Relaxed structures from a DFT study of the etch step (*N)2SiF2 + H2O(g) → (*N)SiF2(OH) + *NH (H2O breaking the Si-N back bond; once the site has reacted with 1 HF) on amorphous Si3N4 with 4.3 F and 4.3 NH per nm²

They can include metastable forms and reference structures, such as a clean host or a free molecule. Learned potentials proposed many of the starting structures, and made any amorphous part.

A slab (F6H21N41OSi31), relaxed in r2SCAN+rVV10 with the first 39 atoms held:
100
Lattice="10.7284 0 0 0.5929 10.8538 0 0 0 25" pbc="T T F"
H 2.188 4.547 6
H 5.754 2.33 6.18
H 10.494 4.26 6.169
H 3.997 7.335 6.398
H 6.981 8.052 6.418
H 3.483 2.948 6.589
H 6.258 10.457 6.727
H 5.228 4.858 6.786
Si 1.007 4.578 6.898
H 1.956 8.568 7.009
H 10.335 1.802 7.178
N 3.734 6.919 7.282
Si 5.192 1.868 7.478
N 3.711 2.662 7.536
N 8.811 6.255 7.483
H 2.967 10.382 7.474
N 5.474 0.144 7.553
H 8.732 0.884 7.606
H 11.187 8.916 7.608
N 0.959 6.191 7.706
Si 7.428 7.49 7.714
N 8.138 0.096 7.828
Si 4.791 5.75 7.882
Si 2.231 7.385 7.867
N 10.335 8.554 8.019
N 1.193 3.546 8.276
Si 10.277 6.88 8.401
N 3.258 10.443 8.433
Si 10.619 2.415 8.501
N 6.178 6.616 8.522
Si 6.696 0.455 8.708
N 6.376 2.136 8.84
Si 2.89 3.427 8.774
Si 9.291 9.658 8.783
Si 8.696 4.95 8.914
N 7.897 8.588 8.904
N 9.094 3.269 8.985
N 3.942 4.813 9.137
N 2.371 7.853 9.543
N 0.532 1.139 9.587
Si 3.492 9.259 9.639
Si 2.25 0.787 9.652
Si 7.466 3.049 9.803
N 9.791 5.974 9.788
N 7.272 4.746 9.861
N 3.051 2.273 10.021
N 4.994 8.63 10.003
Si 6.658 8.915 10.051
Si 6.445 6.199 10.201
N 9.662 10.433 10.321
N 7.116 10.537 10.351
Si 3.943 5.076 10.827
Si 10.483 0.289 10.917
N 3.415 10.546 10.863
N 7.12 7.556 11.048
Si 1.974 7.057 11.09
N 5.039 6.269 11.229
N 2.304 5.337 11.274
N 7.683 2.529 11.423
Si 10.027 5.802 11.451
Si 8.434 10.322 11.54
Si 3.654 2.449 11.635
N 4.696 3.771 11.595
Si 4.715 7.91 11.599
N 11.113 7.115 11.717
N 10.478 4.149 11.795
N 0.987 9.811 11.788
N 3.058 7.96 12.116
N 4.737 1.255 12.224
N 10.115 1.4 12.177
Si 9.289 2.875 12.195
Si 1.401 4.253 12.327
Si 4.484 10.627 12.251
N 8.979 8.876 12.44
Si 6.431 1.762 12.487
H 5.035 4.069 12.505
N 8.736 6.043 12.549
Si 7.934 7.522 12.521
Si 10.669 8.603 12.487
N 5.441 9.201 12.503
N 2.254 2.786 12.59
N 7.305 0.372 12.877
H 0.073 1.317 12.92
Si 2.216 9.3 12.887
H 8.72 5.455 13.371
H 5.619 9.063 13.493
N 3.286 10.472 13.533
H 2.363 2.602 13.585
F 6.28 2.749 13.727
F 8.914 3.207 13.711
H 7.526 0.049 13.805
F 1.338 4.942 13.774
F 7.043 7.532 13.847
N 0.951 8.673 13.934
H 1.101 7.815 14.454
Si 2.732 0.07 15.166
F 2.84 1.653 15.272
H 1.407 9.873 15.46
F 4.668 10.421 15.834
O 2.038 10.416 15.972
